Relaxed structures: Pnma MoO3(100) on Fm-3m NaH(100)

4 cells of MoO3(100) on 5 of NaH(100), with [001] along [01-3]; the film is strained by +2.1% and −3.6% in the plane and +0.2% along its normal. The learned potential PET-MAD placed the film on the substrate, for up to three pairs of terminations. DFT then relaxed up to 6 Å on each side of the interface, with the rest of the substrate held and the rest of the film rigid, and the same atoms of each slab alone.

The interface (40 H, 24 Mo, 40 Na and 72 O atoms), relaxed in r2SCAN+rVV10:
176
Lattice="3.3651 6.7302 0 -6.7302 3.3651 0 0 0 53.76" pbc="T T F"
H -0.002 0.004 7.357
Na -1.68 1.683 7.378
H -3.367 3.369 7.357
H -0.002 3.369 7.357
Na -5.045 5.048 7.378
Na -1.68 5.048 7.378
Na 1.685 5.048 7.378
H -3.367 6.734 7.357
H -0.002 6.734 7.357
Na -1.68 8.413 7.378
Na -6.72 3.372 9.747
Na -3.355 3.372 9.747
Na 0.01 3.372 9.747
Na -3.355 6.737 9.747
Na 0.01 6.737 9.747
H -1.68 1.69 9.753
H -5.045 5.055 9.753
H -1.68 5.055 9.753
H 1.685 5.055 9.753
H -1.68 8.42 9.753
H 0 0 12.121
Na -1.683 1.683 12.121
H -3.365 3.365 12.121
H 0 3.365 12.121
Na -5.048 5.048 12.121
Na -1.683 5.048 12.121
Na 1.683 5.048 12.121
H -3.365 6.73 12.121
H 0 6.73 12.121
Na -1.683 8.413 12.121
Na 0 0 14.5
H -1.683 1.683 14.5
Na -3.365 3.365 14.5
Na 0 3.365 14.5
H -5.048 5.048 14.5
H -1.683 5.048 14.5
H 1.683 5.048 14.5
Na -3.365 6.73 14.5
Na 0 6.73 14.5
H -1.683 8.413 14.5
H 0 0 16.88
Na -1.683 1.683 16.88
H -3.365 3.365 16.88
H 0 3.365 16.88
Na -5.048 5.048 16.88
Na -1.683 5.048 16.88
Na 1.683 5.048 16.88
H -3.365 6.73 16.88
H 0 6.73 16.88
Na -1.683 8.413 16.88
Na 0 0 19.259
H -1.683 1.683 19.259
Na -3.365 3.365 19.259
Na 0 3.365 19.259
H -5.048 5.048 19.259
H -1.683 5.048 19.259
H 1.683 5.048 19.259
Na -3.365 6.73 19.259
Na 0 6.73 19.259
H -1.683 8.413 19.259
H -3.366 3.364 21.617
H 0.018 3.352 21.65
H -3.368 6.714 21.631
H 0.013 6.743 21.638
H 0 0.013 21.655
Na -1.693 1.707 21.695
Na -5.023 5.031 21.705
Na -1.677 5.045 21.691
Na 1.691 5.044 21.678
Na -1.687 8.406 21.695
H -1.707 1.75 24.016
H -5.011 4.993 24.044
H -1.563 5.061 23.954
H 1.703 5.068 23.962
H -1.773 8.348 23.974
Na 0.055 3.363 24.201
Na 3.349 6.733 24.176
Na 0.018 6.788 24.206
Na -3.359 6.653 24.324
Na -3.356 3.371 24.493
O 0.859 3.592 26.449
O -2.703 5.175 26.444
O 2.689 6.935 26.45
O -0.613 8.687 26.465
Mo 0.899 3.691 28.133
Mo -2.585 5.166 28.134
Mo 2.69 7.007 28.136
Mo -0.766 8.503 28.141
O -1.626 6.916 28.255
O 0.075 1.913 28.399
O 1.754 5.281 28.375
O -3.309 3.56 28.487
O -0.8 4.451 28.594
O -4.159 6.131 28.644
O 0.934 7.775 28.634
O -2.424 9.46 28.622
O 0.89 3.586 30.519
O -2.454 5.302 30.519
O 2.617 6.963 30.524
O -0.776 8.593 30.511
O -1.611 2.801 30.736
O -4.93 4.462 30.74
O 0.11 6.147 30.738
O -3.296 7.853 30.739
Mo -2.352 1.215 31.022
Mo -5.714 2.897 31.023
Mo -0.712 4.603 31.024
Mo -4.078 6.288 31.022
O -0.731 4.506 32.688
O -4.096 6.189 32.688
O 0.952 7.871 32.688
O -2.413 9.554 32.688
O 0.112 1.98 33.29
O -3.253 3.663 33.29
O 1.794 5.345 33.29
O -1.571 7.028 33.29
Mo 0.156 2.062 34.959
Mo -3.21 3.744 34.959
Mo 1.838 5.427 34.959
Mo -1.527 7.109 34.959
O 0.981 3.607 35.243
O -2.384 5.29 35.243
O 2.663 6.972 35.243
O -0.702 8.655 35.243
O -1.592 2.717 35.453
O -4.957 4.399 35.453
O 0.09 6.082 35.453
O -3.275 7.764 35.453
O 0.083 1.866 37.353
O -3.282 3.548 37.353
O 1.766 5.231 37.353
O -1.599 6.913 37.353
O -0.8 4.338 37.563
O -4.165 6.02 37.563
O 0.882 7.703 37.563
O -2.483 9.385 37.563
Mo -1.672 2.523 37.847
Mo -5.037 4.206 37.847
Mo 0.011 5.889 37.847
Mo -3.354 7.571 37.847
O -1.633 2.603 39.516
O -4.998 4.286 39.516
O 0.05 5.969 39.516
O -3.315 7.651 39.516
O 0.893 3.443 40.101
O -2.472 5.126 40.101
O 2.575 6.809 40.101
O -0.79 8.491 40.101
Mo 0.856 3.367 41.769
Mo -2.509 5.05 41.769
Mo 2.539 6.732 41.769
Mo -0.826 8.415 41.769
O 0.077 1.802 42.066
O -3.288 3.485 42.066
O 1.76 5.167 42.066
O -1.605 6.85 42.066
O -0.743 4.373 42.253
O -4.108 6.056 42.253
O 0.94 7.739 42.253
O -2.426 9.421 42.253
O 0.933 3.512 44.182
O -2.432 5.194 44.182
O 2.616 6.877 44.182
O -0.749 8.56 44.182
O -1.546 2.718 44.388
O -4.911 4.401 44.388
O 0.137 6.083 44.388
O -3.228 7.766 44.388
Mo -0.697 4.54 44.682
Mo -4.062 6.223 44.682
Mo 0.986 7.905 44.682
Mo -2.379 9.588 44.682
O -0.737 4.465 46.343
O -4.102 6.147 46.343
O 0.946 7.83 46.343
O -2.419 9.512 46.343

The strained slab of Pnma MoO3(100) alone (24 Mo and 72 O atoms), relaxed in r2SCAN+rVV10:
96
Lattice="3.3651 6.7302 0 -6.7302 3.3651 0 0 0 33.6" pbc="T T F"
O -0.583 0.336 6.909
O 0.897 3.789 6.91
O -2.544 5.319 6.91
O -0.67 8.571 6.909
Mo -0.543 0.412 8.57
Mo 0.939 3.876 8.571
Mo -2.589 5.233 8.571
Mo -0.706 8.497 8.57
O 0.155 2.023 8.866
O -3.291 3.622 8.855
O 1.808 5.404 8.857
O -1.578 6.973 8.867
O -0.763 4.518 9.075
O -4.123 6.21 9.074
O 0.999 7.868 9.074
O -2.381 9.521 9.073
O 0.938 3.69 10.991
O -2.441 5.344 10.991
O 2.658 7.026 10.992
O -0.713 8.697 10.992
O -1.552 2.843 11.209
O -4.965 4.492 11.205
O 0.106 6.22 11.205
O -3.257 7.845 11.209
Mo -2.284 1.245 11.49
Mo -0.717 4.667 11.49
Mo -4.216 6.083 11.49
Mo -2.418 9.389 11.49
O -0.726 4.502 13.151
O -4.091 6.185 13.151
O 0.957 7.867 13.151
O -2.408 9.55 13.151
O 0.117 1.976 13.753
O -3.248 3.659 13.753
O 1.799 5.341 13.753
O -1.566 7.024 13.753
Mo 0.161 2.058 15.422
Mo -3.205 3.74 15.422
Mo 1.843 5.423 15.422
Mo -1.522 7.106 15.422
O 0.986 3.603 15.707
O -2.379 5.286 15.707
O 2.668 6.968 15.707
O -0.697 8.651 15.707
O -1.587 2.713 15.916
O -4.952 4.395 15.916
O 0.095 6.078 15.916
O -3.27 7.76 15.916
O 0.088 1.862 17.816
O -3.277 3.544 17.816
O 1.771 5.227 17.816
O -1.594 6.909 17.816
O -0.795 4.334 18.026
O -4.16 6.016 18.026
O 0.887 7.699 18.026
O -2.478 9.381 18.026
Mo -1.667 2.52 18.31
Mo -5.032 4.202 18.31
Mo 0.016 5.885 18.31
Mo -3.349 7.567 18.31
O -1.628 2.599 19.979
O -4.993 4.282 19.979
O 0.055 5.965 19.979
O -3.31 7.647 19.979
O 0.898 3.44 20.564
O -2.467 5.122 20.564
O 2.58 6.805 20.564
O -0.785 8.487 20.564
Mo 0.861 3.363 22.232
Mo -2.504 5.046 22.232
Mo 2.544 6.728 22.232
Mo -0.821 8.411 22.232
O 0.082 1.798 22.529
O -3.283 3.481 22.529
O 1.765 5.163 22.529
O -1.6 6.846 22.529
O -0.738 4.37 22.716
O -4.103 6.052 22.716
O 0.945 7.735 22.716
O -2.421 9.417 22.716
O 0.938 3.508 24.645
O -2.427 5.191 24.645
O 2.621 6.873 24.645
O -0.744 8.556 24.645
O -1.541 2.714 24.851
O -4.906 4.397 24.851
O 0.142 6.079 24.851
O -3.223 7.762 24.851
Mo -0.692 4.536 25.145
Mo -4.057 6.219 25.145
Mo 0.991 7.901 25.145
Mo -2.374 9.584 25.145
O -0.732 4.461 26.806
O -4.097 6.144 26.806
O 0.951 7.826 26.806
O -2.414 9.509 26.806
